Relaxed structures: amorphous SiO2/HfO2 with an oxide layer of 50% Pr and 50% V

Each slab has the added oxide between SiO2 below and HfO2 above. Learned potentials melted, quenched and relaxed it. DFT then relaxed only its middle, for up to 12 steps.

A slab (Hf24O112Pr4Si24V4), relaxed in r2SCAN:
168
Lattice="10.5 0 0 0 10.5 0 0 0 30" pbc="T T F"
O 6.88 1.986 5.406
O 9.453 3.037 5.396
O 0.9 5.006 5.5
O 8.8 5.603 5.621
O 7.811 8.13 5.641
O 8.746 0.333 5.779
O 3.539 5.602 5.798
O 6.226 5.941 5.9
Si 8.409 1.913 5.982
Si 9.922 4.499 6.016
O 1.839 7.519 6.01
O 4.389 0.881 6.059
O 4.967 3.49 6.105
Si 7.684 6.596 6.243
Si 5.539 1.998 6.329
Si 2.026 5.938 6.263
O 10.185 8.838 6.329
O 2.057 10.131 6.311
Si 4.941 5.082 6.416
Si 8.664 9.329 6.39
Si 1.22 8.806 6.753
Si 3.386 0.126 7.1
O 8.416 2.32 7.553
O 10.035 4.465 7.645
O 3.985 9.291 7.786
O 5.978 1.661 7.875
O 1.813 5.718 7.864
O 7.998 6.759 7.857
O 8.048 9.364 7.91
O 4.933 5.23 8.019
O 3.024 1.074 8.344
O 1.68 3.224 8.442
O 1.264 8.725 8.374
Si 0.859 4.606 8.559
O 5.887 7.891 8.568
Si 7.259 2.281 8.669
Si 7.469 8.053 8.709
Si 4.512 8.521 9.087
Si 2.802 2.381 9.228
O 6.72 3.702 9.274
O 4.167 3.171 9.434
Si 5.227 4.371 9.356
O 3.525 7.336 9.572
O 9.877 9.958 9.666
O 7.98 1.405 9.85
Si 0.706 9.033 9.846
O 0.341 5.003 10
O 7.832 8.086 10.281
O 4.753 9.449 10.424
Si 9.115 0.546 10.609
O 4.918 5.349 10.621
O 0.474 7.621 10.601
O 2.285 2.009 10.699
O 1.652 9.951 10.808
Si 3.75 6.446 10.922
Si 0.755 6.097 11.098
O 10.323 1.353 11.369
O 2.331 5.825 11.368
Si 1.405 0.925 11.474
Si 7.814 8.694 11.791
O 8.413 10.203 11.803
Si 4.801 8.956 11.992
O 4.197 7.461 12.09
O 6.689 2.648 12.198
O 10.294 5.744 12.329
O 6.348 8.802 12.433
O 8.742 7.831 12.754
O 1.877 0.921 13.022
O 4.069 9.934 13.029
Si 9.486 6.58 13.447
O 4.356 1.964 13.476
V 6.121 2.27 13.628
Si 3.343 0.719 13.742
O 6.884 0.812 14.108
O 8.368 5.687 14.187
O 0.075 7.091 14.48
O 6.808 3.495 14.772
Pr 9.221 0.616 15.001
O 3.047 7.903 15.113
O 3.143 0.497 15.316
V 7.802 4.694 15.528
O 4.103 4.154 15.598
O 0.601 9.825 15.601
Hf 0.888 7.939 15.991
O 8.225 9.278 15.989
Pr 6.06 10.163 16.079
O 9.076 3.999 16.324
O 0.231 1.812 16.359
O 5.254 1.789 16.542
O 6.917 5.549 16.679
V 3.434 7.769 16.707
Hf 1.748 0.602 16.839
O 7.95 1.454 16.759
V 4.299 3.177 16.84
O 2.259 6.555 17.149
O 5.1 8.128 17.092
O 2.466 9.087 17.285
O 2.78 2.434 17.459
O 10.159 7.566 17.478
Hf 9.36 2.359 17.836
Hf 8.692 8.973 17.946
O 9.864 0.118 18.18
O 5.191 3.857 18.21
O 6.886 9.863 18.304
O 0.458 3.484 18.656
Hf 6.506 5.362 18.731
O 7.846 3.746 18.789
Pr 0.675 5.724 18.842
O 7.488 7.274 18.81
O 1.767 0.56 18.932
O 4.52 10.246 19.028
Pr 5.988 1.612 19.064
Hf 5.526 8.511 19.247
O 4.907 6.48 19.3
Hf 2.291 2.864 19.477
O 2.907 4.723 19.568
O 9.204 1.902 19.929
O 9.271 8.897 20.05
Hf 10.446 0.217 20.18
O 3.852 1.845 20.244
O 9.308 5.569 20.314
O 3.646 8.367 20.356
Hf 3.074 10.451 20.447
Hf 8.432 3.641 20.745
Hf 8.329 7.278 20.745
O 6.869 5.428 20.823
Hf 3.458 6.445 20.781
O 1.209 1.827 20.928
O 1.489 6.039 20.939
O 6.597 8.657 20.911
O 1.308 9.393 20.905
O 6.84 2.343 20.973
O 4.959 0.274 22.515
O 10.208 0.272 22.512
O 4.958 3.772 22.516
O 10.207 3.767 22.508
O 4.958 7.272 22.515
O 10.206 7.27 22.508
O 2.239 0.271 22.706
O 7.488 0.276 22.71
O 2.238 3.773 22.703
O 7.487 3.774 22.709
O 2.237 7.271 22.708
O 7.487 7.275 22.715
Hf 1.123 2.021 22.989
Hf 6.372 2.025 22.999
Hf 1.125 5.52 22.99
Hf 6.375 5.524 23
Hf 1.125 9.021 22.991
Hf 6.376 9.025 22.998
Hf 3.711 0.271 24.099
Hf 8.962 0.274 24.098
Hf 3.709 3.771 24.099
Hf 8.963 3.771 24.096
Hf 3.711 7.27 24.1
Hf 8.965 7.272 24.099
O 2.566 2.024 24.515
O 5.008 2.022 24.475
O 7.817 2.025 24.523
O 10.261 2.022 24.468
O 2.566 5.521 24.52
O 5.009 5.523 24.474
O 7.819 5.522 24.526
O 10.261 5.52 24.465
O 2.567 9.022 24.521
O 5.009 9.021 24.471
O 7.819 9.028 24.525
O 10.261 9.017 24.467

A slab (Hf24O112Pr4Si24V4), relaxed in r2SCAN:
168
Lattice="10.5 0 0 0 10.5 0 0 0 30" pbc="T T F"
O 8.882 0.385 5.199
O 0.942 1.291 5.293
O 3.593 0.827 5.426
O 0.524 9.231 5.422
O 6.196 0.616 5.512
O 0.556 6.672 5.654
Si 10.387 0.167 5.779
O 2.601 3.229 5.935
Si 7.65 1.052 6.045
Si 2.325 1.642 6.035
O 7.774 2.646 5.992
O 9.667 4.363 6.151
O 2.803 8.039 6.158
O 5.389 7.23 6.341
Si 1.197 8.036 6.275
Si 4.857 0.524 6.41
O 7.023 5.058 6.415
O 4.294 5.002 6.746
Si 0.125 5.529 6.72
Si 8.195 3.984 6.771
Si 5.708 5.776 7.003
Si 4.173 8.086 7.019
Si 2.924 4.26 7.15
O 4.696 9.592 7.111
O 10.269 0.291 7.39
O 1.544 5.079 7.38
O 7.701 0.554 7.597
O 2.305 1.253 7.639
O 4.858 1.587 7.668
O 9.619 6.216 7.814
O 0.794 8.129 7.872
O 8.791 8.791 8.294
Si 8.999 10.402 8.3
O 8.339 3.732 8.368
Si 3.509 1.893 8.545
O 3.883 7.493 8.513
O 3.242 3.494 8.555
O 5.988 5.991 8.591
Si 9.894 7.629 8.55
Si 5.074 6.951 9.487
O 9.387 0.214 9.814
O 6 8.202 9.99
O 3.54 1.462 10.082
Si 8.197 3.868 10.08
O 9.975 7.338 10.092
O 1.331 0.216 10.658
O 7.79 2.349 10.661
O 9.722 4.283 10.693
O 4.377 6.042 10.661
O 7.122 4.833 10.754
O 1.65 5.366 11.027
Si 10.313 0.037 11.134
Si 2.784 0.632 11.235
Si 6.663 8.749 11.375
O 7.13 10.302 11.405
O 3.824 9.935 11.52
Si 3.012 6.033 11.597
Si 9.536 7.71 11.584
Si 0.192 5.059 11.739
Si 7.934 1.226 11.81
O 7.918 7.782 11.787
O 2.834 7.615 11.899
O 10.185 9.13 11.924
O 9.549 1.067 12.111
O 10.184 6.495 12.384
O 5.507 8.217 12.425
Si 3.916 8.669 12.491
O 2.462 1.304 12.645
Pr 6.152 5.452 12.818
O 3.486 5.284 12.938
O 0.501 4.337 13.196
O 7.406 1.586 13.313
O 8.362 4.909 13.288
O 3.685 2.893 14.007
O 3.615 8.914 14.039
V 2.455 1.32 14.447
Hf 2.319 4.46 14.5
V 9.473 4.649 14.488
O 1.434 10.365 14.624
O 7.18 9.821 14.675
V 7.771 0.766 14.889
O 1.368 2.468 14.948
O 6.136 4.334 14.877
O 5.212 6.806 14.883
O 8.949 3.229 15.151
O 2.367 6.539 15.245
V 3.807 7.609 15.265
O 9.496 0.412 15.437
Hf 4.999 2.926 15.529
O 9.094 6.023 15.582
O 3.587 1.142 15.835
O 0.634 4.682 15.788
Si 0.384 10.027 15.869
O 6.66 1.624 15.971
O 3.449 4.221 16.108
O 0.242 8.453 16.18
Hf 0.386 6.48 16.72
O 4.046 8.444 16.656
Pr 10.268 2.447 16.962
Pr 7.059 5.696 16.98
O 0.991 0.444 17.064
O 5.226 3.277 17.608
Hf 3.116 0.779 17.934
O 8.379 0.923 17.964
O 8.029 3.773 17.974
O 1.938 5.874 18.049
O 4.96 6.095 18.034
Hf 3.69 4.662 18.059
O 5.169 0.502 18.23
Hf 6.686 1.909 18.218
O 2.073 2.606 18.17
O 7.311 7.7 18.169
O 9.665 6.137 18.339
O 2.582 9.499 18.528
Pr 5.149 8.52 18.754
O 9.962 9.338 19.181
O 10.006 2.452 19.348
Hf 8.709 7.744 19.62
Hf 8.955 4.261 19.747
Hf 9.105 0.556 19.826
O 3.122 1.072 19.996
O 3.163 4.285 20.005
O 7.372 2.29 20.105
Hf 1.486 2.516 20.128
Hf 1.699 6.038 20.09
O 3.172 7.589 20.104
Hf 1.42 9.289 20.098
O 7.732 5.871 20.227
O 7.516 9.475 20.183
O 0.466 4.444 20.335
O 0.446 7.5 20.422
O 0.62 0.636 20.519
O 5.005 9.429 21.226
O 5.069 5.961 21.343
O 5.016 2.466 21.397
Hf 4.046 0.728 21.845
O 8.504 0.712 21.82
O 8.497 4.037 21.776
O 8.462 7.727 21.793
O 2.534 2.539 21.937
Hf 4.104 4.209 21.931
O 2.539 9.455 21.893
O 2.604 5.924 21.964
Hf 4.07 7.673 21.951
Hf 6.971 2.446 22.184
Hf 6.971 5.95 22.183
Hf 6.971 9.447 22.187
O 6.081 0.697 22.809
O 0.057 2.438 22.84
O 6.083 4.198 22.802
O 0.056 5.943 22.843
O 6.081 7.697 22.81
O 0.055 9.441 22.851
Hf 9.495 4.196 23.543
Hf 9.493 0.695 23.556
Hf 9.493 7.696 23.552
O 3.134 0.693 23.729
O 3.136 4.197 23.728
O 3.138 7.696 23.74
Hf 1.807 2.442 23.776
Hf 1.808 5.944 23.778
Hf 1.808 9.441 23.782
O 8.279 2.445 23.903
O 8.277 5.94 23.899
O 8.277 9.441 23.909
O 0.768 0.696 24.625
O 0.768 4.191 24.616
O 0.767 7.69 24.623

A slab (Hf24O112Pr4Si24V4), relaxed in r2SCAN:
168
Lattice="10.5 0 0 0 10.5 0 0 0 30" pbc="T T F"
O 8.595 2.858 5.324
O 0.786 3.398 5.5
O 10.207 0.818 5.588
O 5.875 2.416 5.645
O 2.65 5.409 5.662
O 3.262 2.797 5.799
Si 10.053 2.413 5.926
O 3.583 8.041 5.872
O 1.741 9.798 5.864
O 4.184 0.282 6.084
Si 7.246 3.088 6.225
Si 2.167 3.931 6.203
Si 4.482 1.883 6.329
O 9.866 8.601 6.282
O 5.073 6.066 6.436
Si 0.245 10.005 6.398
O 7.181 4.684 6.508
Si 3.532 6.531 6.476
O 7.477 7.368 6.474
Si 3.209 9.513 6.46
Si 6.567 6.095 7.011
Si 8.673 8.107 7.306
O 10.048 2.59 7.536
O 7.49 2.323 7.634
O 2.063 4.099 7.838
O 4.572 2.184 7.918
O 2.935 6.519 7.997
O 0.291 10.341 7.988
O 3.147 9.309 8.062
O 8.343 9.506 8.101
Si 8.811 2.454 8.556
O 6.499 6.269 8.632
O 8.938 7.068 8.575
Si 2.335 5.307 8.908
Si 9.527 10.202 8.998
Si 4.881 1.654 9.389
O 4.915 0.037 9.462
O 9.013 1.151 9.478
O 8.794 3.749 9.482
Si 7.676 6.797 9.632
Si 3.697 9.477 9.551
O 0.966 5.703 9.69
O 6.292 2.158 9.992
O 3.4 4.981 10.107
O 4.313 8.169 10.306
O 9.98 9.404 10.293
O 3.716 2.156 10.394
O 7.345 8.206 10.378
O 2.482 10.002 10.488
O 7.821 5.673 10.803
Si 8.562 4.224 11
Si 0.544 5.793 11.267
O 7.223 0.23 11.549
Si 6.76 1.793 11.514
O 10.457 7.244 11.605
O 9.995 4.614 11.654
Si 3.357 5.156 11.733
Si 7.294 9.114 11.741
O 7.822 3.013 11.83
Si 10.153 8.811 11.778
Si 4.511 7.957 11.914
Si 3.871 2.185 12.012
Si 2.377 10.048 12.114
O 1.872 5.621 12.16
O 4.371 6.358 12.208
O 5.41 1.863 12.421
O 3.619 3.728 12.461
O 5.952 8.514 12.484
O 8.709 8.902 12.531
O 0.848 9.646 12.515
O 2.859 1.038 12.598
O 3.387 8.879 12.658
O 0.285 6.909 14.744
O 6.848 1.044 14.765
O 8.625 4.948 14.784
O 2.459 4.877 15.024
V 9.11 6.481 15.261
O 7.979 7.83 15.259
O 1.677 1.37 15.428
O 3.191 7.492 15.368
V 1.896 6.415 15.467
O 4.506 1.588 15.915
O 9.452 1.06 16.056
Pr 5.399 7.953 16.129
V 6.126 1.175 16.181
Pr 2.947 3.193 16.504
V 0.541 1.069 16.592
Pr 8.886 3.773 16.848
O 9.304 6.229 16.888
O 6.13 6.162 17.012
Pr 8.897 9.186 16.976
O 6.402 9.979 16.954
O 6.805 2.576 17.05
O 1.486 6.221 17.074
O 0.727 9.888 17.114
O 0.686 2.806 17.221
O 7.589 8.171 18.689
O 2.292 1.106 18.785
O 2.349 4.346 18.778
O 7.62 4.432 18.759
O 5.026 8.05 18.756
O 10.224 8.111 18.845
O 7.601 0.909 18.911
O 5.07 1.035 18.918
O 10.275 1.017 18.933
O 5.072 4.381 18.884
O 10.263 4.485 18.936
O 2.241 8.025 18.934
Hf 6.293 6.168 18.976
Hf 1.126 6.26 19.129
Hf 6.378 2.702 19.187
Hf 1.135 9.756 19.218
Hf 6.321 9.794 19.222
Hf 1.064 2.754 19.339
Hf 3.686 1.031 20.404
Hf 3.718 4.466 20.4
Hf 8.909 4.545 20.435
Hf 3.706 7.987 20.368
Hf 8.912 8.001 20.402
Hf 8.923 0.97 20.455
O 7.786 6.281 20.467
O 7.81 2.759 20.636
O 2.554 6.185 20.559
O 2.6 9.799 20.636
O 2.555 2.747 20.747
O 7.785 9.708 20.711
O 5.062 6.257 20.761
O 10.327 6.289 20.82
O 5.078 9.72 20.848
O 5.094 2.74 20.87
O 10.298 2.758 20.913
O 10.349 9.752 20.86
O 3.934 1 22.539
O 9.184 1.006 22.533
O 3.93 4.503 22.537
O 9.179 4.505 22.534
O 3.933 8.004 22.54
O 9.182 7.997 22.536
O 1.21 0.999 22.735
O 6.461 1 22.726
O 1.208 4.5 22.739
O 6.457 4.5 22.727
O 1.209 7.994 22.738
O 6.459 8.001 22.727
Hf 0.095 2.749 23.02
Hf 5.343 2.749 23.017
Hf 0.093 6.247 23.026
Hf 5.343 6.25 23.016
Hf 0.096 9.747 23.02
Hf 5.343 9.75 23.021
Hf 2.68 0.997 24.124
Hf 7.931 1 24.116
Hf 2.681 4.498 24.125
Hf 7.928 4.499 24.118
Hf 2.681 7.996 24.127
Hf 7.928 7.999 24.119
O 3.974 2.749 24.49
O 6.78 2.75 24.544
O 9.222 2.752 24.489
O 3.977 6.25 24.493
O 9.222 6.249 24.498
O 6.781 6.25 24.542
O 1.532 9.746 24.549
O 3.974 9.752 24.496
O 6.782 9.75 24.544
O 9.222 9.753 24.487
O 1.532 2.748 24.551
O 1.534 6.247 24.557

A slab (Hf24O112Pr4Si24V4), relaxed in r2SCAN:
168
Lattice="10.5 0 0 0 10.5 0 0 0 30" pbc="T T F"
O 2.804 2.815 5.375
O 8.186 3.61 5.356
O 5.684 2.677 5.523
O 4.209 0.537 5.586
O 9.304 6.249 5.613
O 7.726 0.898 5.74
O 0.268 4.088 5.696
O 0.856 7.983 5.798
Si 4.201 2.12 5.948
Si 7.235 2.443 6.031
Si 9.264 4.665 6.03
O 8.827 8.846 6.039
O 6.186 9.282 6.019
O 3.549 8.567 6.106
Si 1.425 3.113 6.267
Si 9.853 7.605 6.349
Si 4.667 9.713 6.407
Si 7.643 9.903 6.432
O 0.707 1.694 6.661
Si 2.077 8.446 6.781
O 1.689 9.894 7.386
O 4.124 2.274 7.554
O 8.797 4.752 7.584
O 7.365 2.613 7.653
O 1.978 3.761 7.652
Si 0.971 0.713 7.943
O 2.145 7.383 8.014
O 10.065 7.369 7.976
O 4.688 10.034 7.995
O 7.71 10.076 8.043
Si 2.926 2.761 8.521
Si 7.881 3.848 8.571
O 6.159 7.807 8.611
O 10.11 0.345 8.706
O 1.993 1.491 8.951
Si 0.854 7.152 8.979
Si 4.989 8.889 9.149
O 6.689 4.685 9.293
Si 8.749 10.169 9.258
O 8.874 3.337 9.764
O 0.765 5.778 9.778
O 8.572 8.605 9.845
O 3.429 3.522 9.878
O 3.782 8.225 9.93
Si 7.075 8.049 9.957
O 0.768 8.432 9.972
O 8.209 0.569 10.45
O 5.995 9.199 10.521
Si 6.581 5.16 10.844
O 6.933 6.769 10.969
Si 3.608 4.244 11.323
O 4.995 5.179 11.285
Si 9.014 3.497 11.39
Si 0.804 5.649 11.404
Si 0.595 8.657 11.563
O 2.416 5.338 11.681
O 7.603 4.304 11.754
O 10.284 4.462 11.777
O 10.1 9.914 11.857
Si 8.797 0.498 11.985
Pr 4.424 7.793 12.034
O 9.253 2.09 12.142
O 0.402 7.082 12.078
O 2.113 9.054 12.061
O 3.811 3.285 12.562
O 2.431 1.181 12.743
O 7.691 0.039 13.003
Si 2.66 10.156 13.169
O 4.209 9.66 13.278
Si 3.111 2.348 13.726
O 9.665 8.559 14.152
O 6.581 2.625 14.322
O 1.738 9.806 14.431
Pr 6.077 0.253 14.623
O 6.179 7.813 14.624
O 4.143 1.565 14.691
O 2.145 3.116 14.728
V 9.533 9.123 15.618
O 8.931 0.258 15.65
O 2.689 7.745 15.804
V 6.714 3.05 15.917
Si 2.112 9.293 15.919
V 6.647 7.682 16.224
O 8.376 3.411 16.289
O 8.362 8.154 16.472
O 5.447 3.962 16.604
O 0.579 9.056 16.564
O 6.692 1.468 16.683
O 2.961 10.384 16.651
Pr 2.72 2.24 16.781
O 5.791 8.913 17.038
Hf 8.996 1.676 17.09
O 6.479 6.247 17.096
V 2.393 6.551 17.123
O 0.394 1.911 17.188
O 0.924 5.693 17.235
O 3.634 5.498 17.379
Hf 5.498 5.066 18.516
O 2.353 7.527 18.517
O 9.345 0.471 18.826
O 4.206 3.325 18.882
O 6.761 3.417 18.907
O 1.586 3.494 18.946
O 9.472 3.469 18.997
O 9.633 6.854 19.025
Pr 0.377 8.88 19.035
O 4.284 0.193 19.062
O 6.777 0.177 19.076
O 1.604 0.323 19.053
Hf 0.243 5.129 19.145
Hf 5.51 9.026 19.141
O 4.859 7.052 19.157
Hf 5.621 1.806 19.458
Hf 0.442 1.876 19.473
O 7.092 5.51 20.108
O 7.148 8.577 20.231
O 1.815 5.551 20.357
Hf 8.203 0.1 20.533
Hf 2.983 3.644 20.522
Hf 8.092 3.647 20.498
Hf 3.252 7.094 20.496
Hf 2.921 0.094 20.58
Hf 8.349 7.009 20.558
O 1.966 8.762 20.708
O 7.071 1.871 20.894
O 9.584 1.776 21.023
O 1.848 1.925 20.951
O 4.362 1.891 21.039
O 4.296 5.24 20.956
O 9.571 5.203 20.993
O 4.445 8.903 20.963
O 9.52 8.929 20.979
O 3.19 0.091 22.658
O 8.441 0.085 22.659
O 3.186 3.58 22.655
O 8.437 3.588 22.658
O 3.192 7.086 22.654
O 8.44 7.085 22.659
O 5.72 0.086 22.849
O 0.468 7.084 22.848
O 0.467 0.085 22.856
O 0.465 3.586 22.854
O 5.715 3.583 22.852
O 5.718 7.086 22.855
Hf 4.601 1.834 23.142
Hf 9.853 1.835 23.142
Hf 4.604 5.334 23.138
Hf 9.851 5.335 23.142
Hf 4.605 8.836 23.14
Hf 9.853 8.834 23.143
Hf 1.939 0.085 24.244
Hf 7.188 0.085 24.242
Hf 1.938 3.583 24.241
Hf 7.186 3.584 24.242
Hf 1.939 7.083 24.237
Hf 7.19 7.084 24.245
O 3.232 1.836 24.618
O 8.48 1.837 24.613
O 3.233 5.334 24.608
O 8.483 5.336 24.617
O 3.233 8.836 24.61
O 8.483 8.835 24.615
O 0.79 1.835 24.67
O 6.039 1.834 24.668
O 0.792 5.337 24.667
O 6.041 5.334 24.667
O 0.792 8.832 24.668
O 6.042 8.838 24.67

A slab (Hf24O112Pr4Si24V4), relaxed in r2SCAN:
168
Lattice="10.5 0 0 0 10.5 0 0 0 30" pbc="T T F"
O 7.322 1.73 5.37
O 6.641 9.567 5.45
O 9.236 10.458 5.479
O 7.495 7.1 5.636
O 0.609 8.67 5.595
O 7.77 4.581 5.688
O 1.306 0.767 5.839
Si 7.697 0.242 5.923
O 10.034 6.24 5.902
O 4.83 7.526 6.038
O 2.22 6.694 6.096
Si 0.179 10.134 6.133
Si 6.352 8.117 6.182
O 3.028 2.708 6.309
Si 7.357 3.101 6.277
Si 8.454 5.959 6.278
O 4.219 4.967 6.398
Si 0.727 7.261 6.396
Si 3.73 6.478 6.662
O 5.844 3.1 6.894
Si 1.938 1.7 7.011
Si 4.263 3.494 7.065
O 8.655 2.882 7.205
O 7.672 0.173 7.557
O 0.671 2.4 7.812
O 6.643 8.289 7.765
O 0.143 10.117 7.764
O 8.443 6.073 7.911
O 0.541 7.594 7.996
O 2.887 0.908 8.097
O 3.634 6.554 8.26
Si 9.725 2.888 8.393
Si 7.491 9.409 8.566
O 3.903 3.24 8.657
Si 0.024 8.908 8.844
O 10.012 4.357 9.027
O 8.909 8.813 9.115
Si 3.511 1.735 9.382
Si 9.102 5.696 9.368
O 9.182 1.902 9.545
Si 3.825 6.614 9.836
O 6.606 9.86 9.787
O 4.933 1.344 10.09
O 0.852 9.481 10.095
O 10.241 6.567 10.203
O 5.104 5.711 10.269
O 7.773 5.654 10.312
O 4.152 8.148 10.312
O 2.3 1.344 10.502
O 2.428 6.078 10.461
Si 6.098 0.457 10.83
Si 1.232 0.22 11.094
Si 8.966 1.821 11.138
Si 6.436 5.963 11.191
Si 0.996 6.173 11.203
O 7.451 1.217 11.375
O 10.329 0.97 11.661
Si 4.936 8.469 11.72
O 6.24 7.488 11.771
O 9.008 3.25 11.864
O 0.67 4.75 11.919
O 5.37 10.022 11.939
O 6.355 4.923 12.426
O 1.205 7.33 12.361
O 1.821 9.905 12.368
Si 9.715 4.483 12.695
O 3.801 8.132 12.832
O 9.071 5.908 12.902
Si 2.225 8.461 13.031
O 2.845 1.215 13.892
O 4.691 3.332 13.999
V 5.959 4.521 14.099
O 9.987 3.878 14.184
Pr 0.522 1.742 14.531
O 1.889 8.322 14.584
O 9.289 9.028 14.594
Pr 10.311 6.921 14.708
O 7.238 3.693 14.821
V 3.577 2.276 14.91
O 5.544 5.82 15.02
O 2.27 3.196 15.328
O 8.287 6.218 15.817
O 0.884 0.033 15.944
O 9.06 0.841 15.877
O 6.038 9.728 15.9
Hf 8.808 4.367 15.956
V 9.561 9.715 16.082
O 4.207 1.342 16.275
O 0.202 5.278 16.524
O 0.06 2.812 16.594
Hf 2.008 9.05 16.619
Pr 6.372 7.504 16.709
O 0.197 8.246 16.756
V 5.56 0.389 16.977
O 3.88 8.392 16.987
O 6.813 1.4 17.224
O 8.314 9.126 17.245
Si 0.908 4.034 17.315
O 8.245 4.01 17.809
O 2.425 4.212 17.777
Pr 9.031 1.705 18.258
O 2.242 9.842 18.467
O 5.299 10.117 18.617
O 5.08 3.703 18.782
O 0.126 3.771 18.812
O 5.147 6.817 18.753
O 7.778 6.855 18.789
O 2.581 6.897 18.904
O 10.153 10.271 18.86
O 10.316 6.817 19.009
Hf 3.717 5.142 19.083
Hf 9.152 8.505 19.095
Hf 3.727 8.567 19.109
Hf 9.035 5.236 19.264
O 7.35 1.653 19.927
O 2.211 1.599 20.175
O 7.533 8.909 20.242
Hf 1.139 10.405 20.299
Hf 6.244 0.013 20.437
Hf 6.119 3.283 20.352
Hf 6.367 6.843 20.374
Hf 1.151 3.183 20.524
O 2.285 4.938 20.504
O 7.45 4.952 20.452
Hf 1.223 6.869 20.462
O 2.303 8.68 20.673
O 10.233 1.687 20.837
O 5.034 8.601 20.799
O 5.022 1.612 20.93
O 10.209 5.135 20.936
O 4.949 5.255 20.865
O 10.262 8.582 20.862
O 0.893 3.38 22.53
O 6.142 3.385 22.523
O 0.895 6.886 22.529
O 6.143 6.881 22.521
O 0.895 10.382 22.533
O 6.144 10.382 22.523
O 3.612 3.383 22.715
O 8.867 3.384 22.723
O 3.617 6.883 22.723
O 8.866 6.886 22.717
O 3.616 10.385 22.715
O 8.869 10.383 22.723
Hf 4.732 1.635 23.002
Hf 9.984 1.634 23.014
Hf 4.73 5.132 23.004
Hf 9.98 5.136 23.008
Hf 4.733 8.635 23.002
Hf 9.985 8.633 23.013
Hf 2.146 3.381 24.112
Hf 7.394 3.383 24.109
Hf 2.146 6.883 24.113
Hf 7.393 6.882 24.108
Hf 2.151 10.382 24.114
Hf 7.396 10.381 24.109
O 0.852 1.634 24.49
O 3.296 1.633 24.532
O 6.1 1.635 24.476
O 8.541 1.633 24.535
O 0.849 5.137 24.481
O 3.291 5.129 24.533
O 6.096 5.133 24.48
O 8.539 5.135 24.532
O 0.854 8.632 24.488
O 3.297 8.636 24.532
O 6.101 8.634 24.477
O 8.542 8.631 24.536
